Relaxed surfaces of Sc6GeS3 (P21/m)

Miller indices refer to the conventional cell with roughly a = 10.8 Å, b = 3.7 Å, c = 11.0 Å, beta = 115.0°. A slab's termination, or an adsorbate's site, needn't be the most stable one. Unless it was free, the lattice is the bulk crystal's, which may come from another functional.

A (20-1) slab with O added as an adsorbate (8 Ge, 1 O, 24 S and 48 Sc atoms), relaxed in r2SCAN with the first 40 atoms held:
81
Lattice="7.4052 0 0 0 19.9471 0 0 0 24.8462" pbc="T T F"
S 0.926 7.031 6.246
S 4.628 7.031 6.246
S 2.777 3.516 6.708
S 6.48 3.516 6.708
S 2.777 17.627 7.165
S 6.48 17.627 7.165
Sc 0.926 15.889 7.392
Sc 4.628 15.889 7.392
Sc 2.777 5.921 7.499
Sc 6.48 5.921 7.499
S 2.777 10.59 7.565
S 6.48 10.59 7.565
Sc 0.926 12.35 7.715
Sc 4.628 12.35 7.715
Sc 0.926 8.787 7.935
Sc 4.628 8.787 7.935
Sc 0.926 2.774 8.104
Sc 4.628 2.774 8.104
Sc 0.926 19.073 8.123
Sc 4.628 19.073 8.123
Ge 2.777 14.237 8.403
Ge 6.48 14.237 8.403
Ge 0.926 5.608 9.712
Ge 4.628 5.608 9.712
Sc 2.777 17.078 9.939
Sc 6.48 17.078 9.939
Sc 2.777 11.166 10.239
Sc 6.48 11.166 10.239
Sc 2.777 0.524 10.377
Sc 6.48 0.524 10.377
Sc 2.777 7.553 10.419
Sc 6.48 7.553 10.419
Sc 0.926 14.106 10.399
Sc 4.628 14.106 10.399
S 0.926 9.368 10.475
S 4.628 9.368 10.475
S 0.926 2.192 10.581
S 4.628 2.192 10.581
Sc 2.777 3.928 10.776
Sc 6.48 3.928 10.776
S 0.925 16.376 11.621
S 4.629 16.376 11.621
S 2.777 13.12 11.93
S 6.48 13.12 11.929
Sc 0.913 5.641 12.762
Sc 4.64 5.641 12.762
S 2.777 0.14 12.91
S 6.48 0.134 12.928
S 2.777 7.421 12.932
S 6.48 7.402 12.898
Sc 0.913 1.99 13.051
Sc 4.641 1.99 13.051
Sc 0.911 9.111 13.102
Sc 4.643 9.111 13.102
Sc 2.777 15.393 13.116
Sc 6.48 15.391 13.118
Sc 0.934 18.29 13.381
Sc 4.62 18.29 13.381
Ge 2.777 3.871 13.555
Sc 0.926 12.472 13.706
Sc 4.628 12.472 13.706
Ge 6.48 3.898 13.855
Ge 0.926 15.328 15.125
Ge 4.628 15.328 15.125
Sc 6.48 6.66 15.273
Sc 2.777 0.697 15.395
Sc 6.48 0.772 15.413
Sc 2.777 6.617 15.362
Sc 2.777 10.442 15.464
Sc 6.48 10.428 15.463
Sc 1.127 4.008 15.758
Sc 4.427 4.008 15.758
Sc 2.777 17.198 15.868
Sc 6.48 17.2 15.867
S 0.917 18.985 16.015
S 4.637 18.985 16.015
Sc 2.777 13.669 16.164
Sc 6.48 13.669 16.163
S 0.925 11.916 16.417
S 4.629 11.916 16.417
O 2.777 4.94 16.487

A (20-1) slab with O added as an adsorbate (8 Ge, 1 O, 24 S and 48 Sc atoms), relaxed in r2SCAN with the first 40 atoms held:
81
Lattice="7.4052 0 0 0 19.9471 0 0 0 24.8462" pbc="T T F"
S 0.926 7.031 6.246
S 4.628 7.031 6.246
S 2.777 3.516 6.708
S 6.48 3.516 6.708
S 2.777 17.627 7.165
S 6.48 17.627 7.165
Sc 0.926 15.889 7.392
Sc 4.628 15.889 7.392
Sc 2.777 5.921 7.499
Sc 6.48 5.921 7.499
S 2.777 10.59 7.565
S 6.48 10.59 7.565
Sc 0.926 12.35 7.715
Sc 4.628 12.35 7.715
Sc 0.926 8.787 7.935
Sc 4.628 8.787 7.935
Sc 0.926 2.774 8.104
Sc 4.628 2.774 8.104
Sc 0.926 19.073 8.123
Sc 4.628 19.073 8.123
Ge 2.777 14.237 8.403
Ge 6.48 14.237 8.403
Ge 0.926 5.608 9.712
Ge 4.628 5.608 9.712
Sc 2.777 17.078 9.939
Sc 6.48 17.078 9.939
Sc 2.777 11.166 10.239
Sc 6.48 11.166 10.239
Sc 2.777 0.524 10.377
Sc 6.48 0.524 10.377
Sc 2.777 7.553 10.419
Sc 6.48 7.553 10.419
Sc 0.926 14.106 10.399
Sc 4.628 14.106 10.399
S 0.926 9.368 10.475
S 4.628 9.368 10.475
S 0.926 2.192 10.581
S 4.628 2.192 10.581
Sc 2.777 3.928 10.776
Sc 6.48 3.928 10.776
S 0.926 16.369 11.615
S 4.628 16.37 11.616
S 2.777 13.117 11.933
S 6.479 13.117 11.933
Sc 4.628 5.631 12.632
Sc 0.926 5.609 12.752
S 2.778 0.178 12.941
S 6.479 0.179 12.941
S 2.76 7.365 12.908
S 6.496 7.366 12.908
Sc 0.926 2.021 13.032
Sc 4.628 2.003 13.028
Sc 4.628 9.037 13.116
Sc 0.926 9.076 13.077
Sc 2.777 15.397 13.112
Sc 6.479 15.397 13.112
Sc 0.925 18.317 13.307
Sc 4.628 18.315 13.311
Sc 0.926 12.458 13.702
Sc 4.628 12.466 13.706
Ge 2.794 3.902 13.807
Ge 6.462 3.903 13.806
Ge 0.926 15.292 15.128
Ge 4.628 15.287 15.131
Sc 2.995 6.598 15.316
Sc 6.261 6.597 15.315
Sc 2.781 0.818 15.438
Sc 6.476 0.817 15.438
Sc 2.788 10.415 15.44
Sc 6.468 10.414 15.441
Sc 0.925 3.73 15.754
Sc 2.778 17.201 15.815
Sc 6.479 17.201 15.815
Sc 4.628 3.804 15.858
S 0.926 18.989 15.961
S 4.628 18.988 15.964
O 4.627 5.787 16.185
Sc 2.772 13.635 16.17
Sc 6.485 13.634 16.17
S 0.926 11.867 16.414
S 4.628 11.88 16.428

A (100) slab with N added as an adsorbate (4 Ge, 1 N, 12 S and 24 Sc atoms), relaxed in RPBE with the first 26 atoms held:
41
Lattice="7.4912 0 0 0 11.0903 0 0 0 23.8602" pbc="T T F"
S 2.809 1.946 6.455
S 6.555 1.946 6.455
Sc 2.809 4.363 6.802
Sc 6.555 4.363 6.802
S 0.936 9.017 7.297
S 4.682 9.017 7.297
Sc 2.809 10.732 7.333
Sc 6.555 10.732 7.333
Sc 2.809 7.428 8.213
Sc 6.555 7.428 8.213
Sc 0.936 2.181 8.363
Sc 4.682 2.181 8.363
Ge 0.936 5.327 8.45
Ge 4.682 5.327 8.45
Sc 0.936 9.993 9.872
Sc 4.682 9.993 9.872
Sc 2.809 4.323 10.261
Sc 6.555 4.323 10.261
S 2.809 8.41 10.521
S 6.555 8.41 10.521
S 0.936 2.68 10.839
S 4.682 2.68 10.839
Sc 0.936 6.768 11.099
Sc 4.682 6.768 11.099
Sc 2.809 1.097 11.488
Sc 6.555 1.097 11.488
Ge 6.555 5.759 12.612
Ge 2.809 5.738 13.01
Sc 2.809 8.844 13.033
Sc 6.555 8.907 12.979
Sc 0.825 3.637 13.236
Sc 4.793 3.637 13.236
Sc 0.989 0.288 14.032
Sc 4.63 0.288 14.032
S 6.555 1.926 14.07
S 2.809 2.072 14.063
N 6.555 5.244 14.581
Sc 0.712 6.532 14.577
Sc 4.907 6.532 14.577
S 0.92 9.032 14.856
S 4.698 9.032 14.856

A (100) slab with N added as an adsorbate (4 Ge, 1 N, 12 S and 24 Sc atoms), relaxed in RPBE with the first 26 atoms held:
41
Lattice="7.4912 0 0 0 11.0903 0 0 0 23.8602" pbc="T T F"
S 2.809 1.946 6.455
S 6.555 1.946 6.455
Sc 2.809 4.363 6.802
Sc 6.555 4.363 6.802
S 0.936 9.017 7.297
S 4.682 9.017 7.297
Sc 2.809 10.732 7.333
Sc 6.555 10.732 7.333
Sc 2.809 7.428 8.213
Sc 6.555 7.428 8.213
Sc 0.936 2.181 8.363
Sc 4.682 2.181 8.363
Ge 0.936 5.327 8.45
Ge 4.682 5.327 8.45
Sc 0.936 9.993 9.872
Sc 4.682 9.993 9.872
Sc 2.809 4.323 10.261
Sc 6.555 4.323 10.261
S 2.809 8.41 10.521
S 6.555 8.41 10.521
S 0.936 2.68 10.839
S 4.682 2.68 10.839
Sc 0.936 6.768 11.099
Sc 4.682 6.768 11.099
Sc 2.809 1.097 11.488
Sc 6.555 1.097 11.488
Ge 6.555 5.704 12.79
Sc 6.555 9.013 12.948
Sc 2.81 8.881 13.009
Sc 0.956 3.674 13.143
Sc 4.662 3.674 13.143
Ge 2.809 5.854 13.095
Sc 0.924 0.379 14.014
Sc 4.695 0.38 14.014
S 6.555 2.117 14.044
S 2.809 2.078 14.052
S 0.935 9.128 14.77
S 4.685 9.128 14.77
Sc 0.629 6.589 14.952
Sc 4.989 6.588 14.951
N 6.554 6.246 15.943

A (100) slab with N added as an adsorbate (4 Ge, 1 N, 12 S and 24 Sc atoms), relaxed in RPBE with the first 26 atoms held:
41
Lattice="7.4912 0 0 0 11.0903 0 0 0 23.8602" pbc="T T F"
S 2.809 1.946 6.455
S 6.555 1.946 6.455
Sc 2.809 4.363 6.802
Sc 6.555 4.363 6.802
S 0.936 9.017 7.297
S 4.682 9.017 7.297
Sc 2.809 10.732 7.333
Sc 6.555 10.732 7.333
Sc 2.809 7.428 8.213
Sc 6.555 7.428 8.213
Sc 0.936 2.181 8.363
Sc 4.682 2.181 8.363
Ge 0.936 5.327 8.45
Ge 4.682 5.327 8.45
Sc 0.936 9.993 9.872
Sc 4.682 9.993 9.872
Sc 2.809 4.323 10.261
Sc 6.555 4.323 10.261
S 2.809 8.41 10.521
S 6.555 8.41 10.521
S 0.936 2.68 10.839
S 4.682 2.68 10.839
Sc 0.936 6.768 11.099
Sc 4.682 6.768 11.099
Sc 2.809 1.097 11.488
Sc 6.555 1.097 11.488
Ge 6.555 5.708 12.862
Ge 2.809 5.771 12.941
Sc 6.555 8.892 13.001
Sc 2.809 8.861 13.061
N 2.809 10.907 13.107
Sc 0.932 3.629 13.193
Sc 4.686 3.629 13.193
S 6.555 1.996 14.028
Sc 1.126 0.354 14.071
Sc 4.493 0.354 14.071
S 2.809 2.413 14.556
Sc 0.874 6.692 14.559
Sc 4.744 6.692 14.559
S 0.878 9.102 14.974
S 4.74 9.102 14.974

A (20-1) slab with N added as an adsorbate (8 Ge, 1 N, 24 S and 48 Sc atoms), relaxed in RPBE with the first 46 atoms held:
81
Lattice="7.4912 0 0 0 20.1683 0 0 0 24.9596" pbc="T T F"
S 0.936 7.113 6.254
S 4.682 7.113 6.254
S 2.809 3.538 6.7
S 6.555 3.538 6.7
S 2.809 17.83 7.154
S 6.555 17.83 7.154
Sc 0.936 16.075 7.408
Sc 4.682 16.075 7.408
Sc 2.809 5.976 7.501
Sc 6.555 5.976 7.501
S 2.809 10.71 7.568
S 6.555 10.71 7.568
Sc 0.936 12.486 7.737
Sc 4.682 12.486 7.737
Sc 0.936 8.89 7.954
Sc 4.682 8.89 7.954
Sc 0.936 2.832 8.124
Sc 4.682 2.832 8.124
Sc 0.936 19.273 8.14
Sc 4.682 19.273 8.14
Ge 2.809 14.399 8.423
Ge 6.555 14.399 8.423
Ge 0.936 5.667 9.749
Ge 4.682 5.667 9.749
Sc 2.809 17.248 9.979
Sc 6.555 17.248 9.979
Sc 2.809 11.282 10.279
Sc 6.555 11.282 10.279
Sc 2.809 0.515 10.434
Sc 6.555 0.515 10.434
Sc 0.936 14.268 10.449
Sc 4.682 14.268 10.449
Sc 2.809 7.637 10.468
Sc 6.555 7.637 10.468
S 0.936 9.473 10.518
S 4.682 9.473 10.518
S 0.936 2.204 10.619
S 4.682 2.204 10.619
Sc 2.809 3.961 10.827
Sc 6.555 3.961 10.827
S 0.936 16.564 11.632
S 4.682 16.564 11.632
S 2.809 13.273 11.959
S 6.555 13.273 11.959
Sc 0.936 5.708 12.764
Sc 4.682 5.708 12.764
S 2.802 0.138 13.032
S 6.562 0.138 13.032
S 2.807 7.484 12.969
S 6.557 7.484 12.969
Sc 4.682 2.024 13.125
Sc 0.936 9.192 13.148
Sc 4.682 9.193 13.142
Sc 2.81 15.553 13.14
Sc 6.554 15.553 13.14
Sc 0.936 2.024 13.21
Sc 0.936 18.433 13.433
Sc 4.682 18.474 13.421
Ge 2.836 4.017 13.783
Ge 6.528 4.017 13.783
Sc 0.936 12.595 13.76
Sc 4.682 12.594 13.763
Ge 0.936 15.383 15.168
Ge 4.682 15.351 15.163
Sc 2.828 6.712 15.375
Sc 6.536 6.712 15.375
Sc 2.654 0.672 15.543
Sc 6.71 0.672 15.543
N 0.936 1.82 15.517
Sc 2.813 10.506 15.534
Sc 6.551 10.506 15.534
Sc 0.936 3.816 15.816
Sc 4.682 4.011 15.795
Sc 2.851 17.254 15.929
Sc 6.514 17.254 15.929
S 4.682 19.088 16.129
S 0.936 18.947 16.154
Sc 2.805 13.723 16.253
Sc 6.559 13.723 16.253
S 0.936 11.958 16.527
S 4.682 11.963 16.536

A (20-1) slab with N added as an adsorbate (8 Ge, 1 N, 24 S and 48 Sc atoms), relaxed in RPBE with the first 46 atoms held:
81
Lattice="7.4912 0 0 0 20.1683 0 0 0 24.9596" pbc="T T F"
S 0.936 7.113 6.254
S 4.682 7.113 6.254
S 2.809 3.538 6.7
S 6.555 3.538 6.7
S 2.809 17.83 7.154
S 6.555 17.83 7.154
Sc 0.936 16.075 7.408
Sc 4.682 16.075 7.408
Sc 2.809 5.976 7.501
Sc 6.555 5.976 7.501
S 2.809 10.71 7.568
S 6.555 10.71 7.568
Sc 0.936 12.486 7.737
Sc 4.682 12.486 7.737
Sc 0.936 8.89 7.954
Sc 4.682 8.89 7.954
Sc 0.936 2.832 8.124
Sc 4.682 2.832 8.124
Sc 0.936 19.273 8.14
Sc 4.682 19.273 8.14
Ge 2.809 14.399 8.423
Ge 6.555 14.399 8.423
Ge 0.936 5.667 9.749
Ge 4.682 5.667 9.749
Sc 2.809 17.248 9.979
Sc 6.555 17.248 9.979
Sc 2.809 11.282 10.279
Sc 6.555 11.282 10.279
Sc 2.809 0.515 10.434
Sc 6.555 0.515 10.434
Sc 0.936 14.268 10.449
Sc 4.682 14.268 10.449
Sc 2.809 7.637 10.468
Sc 6.555 7.637 10.468
S 0.936 9.473 10.518
S 4.682 9.473 10.518
S 0.936 2.204 10.619
S 4.682 2.204 10.619
Sc 2.809 3.961 10.827
Sc 6.555 3.961 10.827
S 0.936 16.564 11.632
S 4.682 16.564 11.632
S 2.809 13.273 11.959
S 6.555 13.273 11.959
Sc 0.936 5.708 12.764
Sc 4.682 5.708 12.764
S 2.817 7.47 12.948
S 6.547 7.469 12.948
S 2.807 0.158 13.001
S 6.557 0.158 13.001
Sc 0.936 2.019 13.101
Sc 4.682 2.008 13.086
Sc 4.682 9.179 13.148
Sc 0.936 9.214 13.234
Sc 2.801 15.573 13.156
Sc 6.563 15.573 13.156
Sc 0.936 18.513 13.404
Sc 4.682 18.507 13.412
Sc 4.682 12.634 13.739
Ge 2.821 3.923 13.827
Ge 6.543 3.923 13.828
Sc 0.937 12.693 13.777
Ge 0.936 15.487 15.215
Ge 4.682 15.516 15.184
Sc 2.443 7.267 15.414
Sc 6.923 7.267 15.414
Sc 2.83 0.818 15.506
Sc 6.534 0.818 15.506
N 0.937 8.815 15.509
Sc 2.575 10.454 15.595
Sc 6.789 10.454 15.596
Sc 4.682 3.828 15.839
Sc 0.937 4.093 15.799
Sc 2.799 17.415 15.92
Sc 6.565 17.414 15.92
S 0.936 19.23 16.093
S 4.682 19.211 16.096
Sc 2.852 13.798 16.226
Sc 6.512 13.799 16.226
S 4.682 11.937 16.4
S 0.936 12.129 16.593

A (20-1) slab (8 Ge, 24 S and 48 Sc atoms), relaxed in RPBE with the first 46 atoms held:
80
Lattice="7.4912 0 0 0 20.1683 0 0 0 24.9596" pbc="T T F"
S 0.936 7.113 6.254
S 4.682 7.113 6.254
S 2.809 3.538 6.7
S 6.555 3.538 6.7
S 2.809 17.83 7.154
S 6.555 17.83 7.154
Sc 0.936 16.075 7.408
Sc 4.682 16.075 7.408
Sc 2.809 5.976 7.501
Sc 6.555 5.976 7.501
S 2.809 10.71 7.568
S 6.555 10.71 7.568
Sc 0.936 12.486 7.737
Sc 4.682 12.486 7.737
Sc 0.936 8.89 7.954
Sc 4.682 8.89 7.954
Sc 0.936 2.832 8.124
Sc 4.682 2.832 8.124
Sc 0.936 19.273 8.14
Sc 4.682 19.273 8.14
Ge 2.809 14.399 8.423
Ge 6.555 14.399 8.423
Ge 0.936 5.667 9.749
Ge 4.682 5.667 9.749
Sc 2.809 17.248 9.979
Sc 6.555 17.248 9.979
Sc 2.809 11.282 10.279
Sc 6.555 11.282 10.279
Sc 2.809 0.515 10.434
Sc 6.555 0.515 10.434
Sc 0.936 14.268 10.449
Sc 4.682 14.268 10.449
Sc 2.809 7.637 10.468
Sc 6.555 7.637 10.468
S 0.936 9.473 10.518
S 4.682 9.473 10.518
S 0.936 2.204 10.619
S 4.682 2.204 10.619
Sc 2.809 3.961 10.827
Sc 6.555 3.961 10.827
S 0.936 16.564 11.632
S 4.682 16.564 11.632
S 2.809 13.273 11.959
S 6.555 13.273 11.959
Sc 0.936 5.708 12.764
Sc 4.682 5.708 12.764
S 2.809 0.148 12.992
S 6.555 0.148 12.992
S 2.81 7.481 12.982
S 6.555 7.481 12.982
Sc 0.936 2.013 13.107
Sc 4.682 2.013 13.107
Sc 0.936 9.205 13.139
Sc 4.682 9.205 13.14
Sc 2.809 15.568 13.15
Sc 6.555 15.568 13.15
Sc 0.936 18.497 13.425
Sc 4.682 18.497 13.425
Ge 2.809 3.954 13.841
Ge 6.555 3.954 13.842
Sc 0.937 12.62 13.76
Sc 4.682 12.619 13.759
Ge 0.936 15.48 15.189
Ge 4.682 15.48 15.189
Sc 2.808 6.662 15.384
Sc 6.557 6.662 15.384
Sc 2.81 0.743 15.495
Sc 6.554 0.743 15.494
Sc 2.809 10.551 15.529
Sc 6.556 10.551 15.529
Sc 0.937 3.932 15.853
Sc 4.682 3.932 15.855
Sc 2.809 17.382 15.93
Sc 6.555 17.382 15.93
S 0.936 19.183 16.11
S 4.682 19.183 16.11
Sc 2.809 13.798 16.235
Sc 6.555 13.798 16.235
S 0.936 12.027 16.515
S 4.682 12.026 16.515

A (211) slab (8 Ge, 24 S and 48 Sc atoms), relaxed in r2SCAN:
80
Lattice="11.5797 0 0 1.9426 12.9262 0 0 0 26.1794" pbc="T T F"
S 1.519 8.284 7.924
Sc 3.557 6.851 8.189
Ge 9.428 11.734 8.278
Sc 10.86 9.433 8.48
S 2.292 4.764 8.728
S 7.001 3.956 8.787
Sc 7.753 1.481 8.921
Sc 4.487 3.444 8.91
S 10.191 2.16 9.159
Sc 6.567 6.392 9.22
Sc 6.965 12.814 9.17
Sc 11.976 6.36 9.286
Ge 9.348 7.245 9.317
S 2.918 1.383 9.372
Sc 12.315 12.577 9.455
Sc 7.875 9.587 9.609
Sc 9.351 4.498 9.697
Sc 0.925 2.931 9.958
S 5.694 10.829 10.014
Sc 2.284 9.038 10.27
S 11.81 10.408 10.569
Sc 3.857 12.33 10.763
Sc 3.39 5.554 11.129
Sc 9.738 11.756 11.096
Ge 6.319 1.117 11.169
Sc 6.504 3.853 11.455
S 1.295 7.036 11.501
S 5.775 6.301 11.611
Sc 5.35 8.821 11.617
Sc 10.773 8.47 11.717
Sc 9.371 1.762 11.776
Sc 3.839 2.161 11.797
S 8.915 4.265 12.141
Sc 8.211 6.735 12.052
S 1.826 3.633 12.201
Ge 8.26 9.508 12.267
Sc 6.805 11.798 12.299
Sc 11.328 5.088 12.426
Sc 12.763 11.355 12.703
S 2.792 0.205 12.936
S 10.73 12.722 13.243
Sc 0.76 1.571 13.477
Sc 2.194 7.838 13.754
Sc 6.717 1.128 13.881
Ge 5.263 3.418 13.912
S 4.608 8.661 14.039
S 11.697 9.293 13.979
Sc 5.312 6.191 14.128
Sc 9.683 10.765 14.382
Sc 4.152 11.164 14.404
Sc 2.749 4.456 14.462
Sc 8.172 4.105 14.562
S 7.748 6.625 14.568
S 12.227 5.89 14.678
Sc 7.019 9.073 14.725
Ge 7.204 11.81 15.011
Sc 3.784 1.17 15.084
Sc 10.132 7.373 15.05
Sc 9.665 0.596 15.417
S 1.712 2.518 15.61
Sc 11.238 3.888 15.909
S 7.829 2.097 16.165
Sc 12.597 9.995 16.221
Sc 4.171 8.428 16.483
Sc 5.647 3.339 16.571
Sc 1.207 0.349 16.725
S 10.604 11.543 16.808
Ge 4.174 5.681 16.862
Sc 1.546 6.566 16.893
Sc 6.557 0.112 17.01
Sc 6.955 6.534 16.96
S 3.331 10.766 17.021
Sc 9.035 9.482 17.269
Sc 5.769 11.445 17.258
S 6.521 8.97 17.392
S 11.231 8.162 17.451
Sc 2.662 3.493 17.699
Ge 4.094 1.192 17.901
Sc 9.965 6.075 17.99
S 12.003 4.642 18.255

A (20-1) slab (4 Ge, 12 S and 24 Sc atoms), relaxed in r2SCAN with the first 18 atoms held:
40
Lattice="3.7026 0 0 0 19.9471 0 0 0 24.8462" pbc="T T F"
Ge 0.926 5.608 10.962
Sc 2.777 17.078 11.189
Sc 2.777 11.166 11.489
Sc 2.777 0.524 11.627
Sc 0.926 14.106 11.649
Sc 2.777 7.553 11.669
S 0.926 9.368 11.725
S 0.926 2.192 11.831
Sc 2.777 3.928 12.026
S 0.926 16.38 12.82
S 2.777 13.135 13.151
Sc 0.926 5.64 13.946
S 2.777 7.375 14.141
S 2.777 0.199 14.246
Sc 0.926 2.015 14.302
Sc 0.926 9.043 14.345
Sc 2.777 15.408 14.322
Sc 0.926 18.349 14.483
S 0.926 7.031 7.496
S 2.777 3.516 7.959
S 2.777 17.626 8.416
Sc 0.926 15.889 8.642
Sc 2.777 5.921 8.749
S 2.777 10.59 8.815
Sc 0.926 12.35 8.965
Sc 0.926 8.787 9.185
Sc 0.926 2.773 9.354
Sc 0.926 19.072 9.373
Ge 2.777 14.237 9.653
Sc 0.926 12.472 14.926
Ge 2.777 3.923 15.023
Ge 0.926 15.282 16.339
Sc 2.777 6.652 16.534
Sc 2.777 0.793 16.703
Sc 2.777 10.416 16.67
Sc 0.926 3.909 17.008
Sc 2.777 17.193 17.02
S 0.926 18.972 17.19
Sc 2.777 13.638 17.387
S 0.926 11.882 17.64

A (013) slab (10 Ge, 30 S and 60 Sc atoms), relaxed in r2SCAN:
100
Lattice="10.7715 0 0 -4.6339 14.9093 0 0 0 27.1316" pbc="T T F"
Sc 4.411 11.646 7.755
S 2.669 9.795 7.983
S -1.215 7.525 8.105
S 6.795 5.072 8.329
Ge -0.516 12.669 8.319
Sc -1.392 10.127 8.417
Ge 6.558 10.309 8.447
S 1.338 0.445 8.484
S 4.001 2.876 8.624
Sc -1.334 5.027 8.636
Sc 7.069 7.598 8.559
Sc -3.206 12.844 8.644
Sc 6.56 2.604 8.714
Sc 3.825 0.336 8.841
Sc 9.628 0.164 8.897
Sc 1.125 7.988 9.004
Sc 1.468 2.856 9.128
S 3.208 13.341 9.114
Sc 4.307 5.321 9.236
Sc 1.685 11.418 9.661
Sc 4.36 9.111 9.874
S 2.896 7.043 10.478
Ge -0.282 9.873 10.813
Sc 5 12.332 10.849
Sc 1.9 14.763 10.798
Sc -1.43 7.425 10.901
Sc 9.341 2.392 10.972
Sc 6.957 4.956 11.036
S 6.737 2.402 11.124
S -1.315 4.886 11.058
Ge 6.389 7.672 11.139
Sc 7.582 10.13 11.059
Sc -0.825 12.635 11.118
Sc 1.272 0.294 11.18
S -3.305 12.672 11.185
Sc 1.179 5.294 11.284
S 3.917 0.299 11.355
Sc 4.152 2.894 11.379
S 3.255 10.612 11.611
Sc 1.791 8.6 12.198
Sc 4.367 6.222 12.423
S 2.765 4.287 13.045
Sc 4.989 9.662 13.231
Sc 1.893 12.026 13.242
Ge -0.256 7.19 13.362
S 2.185 14.573 13.408
Sc 4.821 14.612 13.449
S 9.446 2.202 13.499
Sc -1.453 4.746 13.542
Sc -0.805 9.91 13.531
Sc 6.943 2.241 13.6
Sc 7.59 7.405 13.59
S 7.463 9.949 13.633
Sc -3.318 12.449 13.683
S -0.681 12.487 13.723
Ge 6.393 4.961 13.77
Sc 4.244 0.125 13.89
Sc 1.149 2.489 13.9
S 3.373 7.864 14.086
Sc 1.771 5.928 14.709
Sc 4.347 3.551 14.933
S 2.883 1.539 15.521
Sc 4.958 6.856 15.848
Sc 1.985 9.257 15.752
S 2.221 11.852 15.777
S 4.809 14.388 15.947
Ge -0.251 4.479 15.993
S -0.6 9.749 16.007
Sc 4.866 11.857 15.952
Sc 2.329 14.425 16.014
Sc 9.328 2.021 16.073
Sc -0.819 7.195 16.096
S 7.453 7.264 16.074
Sc 7.568 4.726 16.231
Sc 7.568 9.759 16.159
Ge 6.419 2.277 16.318
Sc -0.396 12.297 16.333
Sc -3.496 14.729 16.282
S 3.241 5.108 16.654
Sc 1.777 3.04 17.258
Sc 4.453 0.733 17.471
Sc 1.831 6.83 17.895
Sc 4.67 9.294 18.003
S -1.705 13.72 18.018
Sc 5.013 4.162 18.128
Sc -3.491 11.987 18.234
Sc 2.313 11.814 18.291
Sc -0.423 9.547 18.418
Sc 7.472 7.124 18.496
S 2.137 9.275 18.508
Sc 4.71 14.217 18.487
Sc -0.932 4.553 18.572
S 4.799 11.706 18.648
Ge -0.42 1.842 18.685
Sc 7.53 2.024 18.714
S -0.657 7.079 18.803
Ge 2.02 14.391 18.812
S 7.353 4.625 19.026
S 3.468 2.356 19.149
Sc 1.727 0.505 19.377

A (11-3) slab (8 Ge, 24 S and 48 Sc atoms), relaxed in r2SCAN:
80
Lattice="11.3901 0 0 3.397 13.4117 0 0 0 26.0031" pbc="T T F"
S 12.39 9.93 7.534
Ge 4.706 7.595 8.225
S 6.145 2.702 8.268
Sc 5.688 5.144 8.672
S 4.29 12.807 8.708
Sc 6.677 0.373 8.776
Sc 4.993 10.279 8.791
S 8.094 5.671 8.923
Sc 10.369 9.904 9.043
Sc 13.372 11.756 8.977
Sc 2.103 8.29 9.097
Sc 7.291 8.043 9.182
Sc 11.608 1.745 9.424
Ge 7.769 10.749 9.368
Sc 8.385 3.215 9.459
S 2.734 2.391 9.717
Sc 6.62 13.288 9.698
Sc 10.315 6.337 9.895
S 11.199 12.031 10.137
Sc 2.443 4.85 10.24
S 11.41 8.428 10.759
Sc 5.371 2.316 10.87
Ge 3.355 9.966 10.889
S 4.934 4.87 11.035
Sc 4.495 7.401 11.011
Sc 8.78 0.669 11.373
Sc 9.077 12.276 11.503
Sc 3.846 12.572 11.454
Sc 7.453 5.454 11.551
S 6.868 7.902 11.675
Sc 6.163 10.343 11.702
S 11.101 1.557 11.806
Sc 10.541 3.99 11.905
Sc 12.22 10.546 11.916
Sc 9.222 8.716 12.104
Sc 2.081 2.068 12.275
Ge 6.556 12.953 12.356
Sc 12.666 7.133 12.546
S 1.622 4.564 12.556
S 6.636 0.965 12.693
S 10.126 10.781 13.31
S 3.75 7.182 13.447
Sc 4.096 4.613 13.457
Ge 13.603 12.205 13.647
Sc 3.291 9.678 13.728
Sc 7.54 3.03 13.899
Sc 4.542 1.2 14.087
Sc 6.221 7.756 14.098
S 5.661 10.189 14.197
Sc 10.599 1.403 14.301
S 9.894 3.844 14.328
Sc 9.309 6.293 14.452
Sc 4.923 12.586 14.55
Sc 11.083 12.881 14.5
Sc 7.982 11.077 14.63
Sc 12.268 4.345 14.992
S 11.828 6.876 14.968
Ge 2.017 1.78 15.115
Sc 11.391 9.43 15.133
S 5.352 3.318 15.244
Sc 2.929 6.896 15.763
S 8.96 13.127 15.866
Sc 6.447 5.409 16.108
S 2.638 9.355 16.286
Sc 13.539 11.869 16.306
Sc 8.378 8.531 16.545
Ge 8.993 0.997 16.635
Sc 5.154 10.001 16.579
Sc 9.471 3.703 16.821
Sc 3.269 3.457 16.906
Sc 6.393 1.842 16.96
Sc 6.787 13.402 17.026
S 8.668 6.075 17.08
Sc 0.379 1.467 17.212
Sc 10.085 11.373 17.227
Sc 11.074 6.602 17.331
S 4.479 12.351 17.296
S 10.617 9.044 17.735
Ge 12.056 4.151 17.778
S 4.372 1.816 18.469

A (001) slab (4 Ge, 12 S and 24 Sc atoms), relaxed in r2SCAN:
40
Lattice="3.7026 0 0 0 10.7715 0 0 0 33.7984" pbc="T T F"
S 0.926 0.736 7.426
Sc 0.926 3.26 7.628
Sc 0.926 9.213 8.538
Sc 2.777 0.885 9.228
S 2.777 3.367 9.216
Sc 2.777 5.768 9.874
S 0.926 7.432 10.346
Sc 0.926 3.259 10.965
Ge 0.926 0.246 11.2
Sc 2.777 8.995 11.229
Ge 2.777 4.415 12.599
Sc 0.926 6.441 12.703
Sc 2.777 1.441 12.82
S 2.777 7.992 13.588
Sc 0.926 9.675 14.115
S 0.926 1.366 14.555
Sc 0.926 3.837 14.58
Sc 2.777 6.458 15.645
Sc 2.777 1.258 16.242
S 2.777 3.897 16.402
S 0.926 6.874 17.397
Sc 0.926 9.514 17.556
Sc 0.926 4.313 18.153
Sc 2.777 6.935 19.219
S 2.777 9.405 19.244
Sc 2.777 1.097 19.683
S 0.926 2.779 20.211
Sc 0.926 9.33 20.978
Sc 2.777 4.331 21.096
Ge 0.926 6.356 21.199
Sc 0.926 1.776 22.569
Ge 2.777 10.526 22.599
Sc 2.777 7.513 22.833
S 2.777 3.339 23.452
Sc 0.926 5.004 23.925
S 0.926 7.404 24.583
Sc 0.926 9.887 24.57
Sc 2.777 1.559 25.261
Sc 2.777 7.511 26.17
S 2.777 10.036 26.373
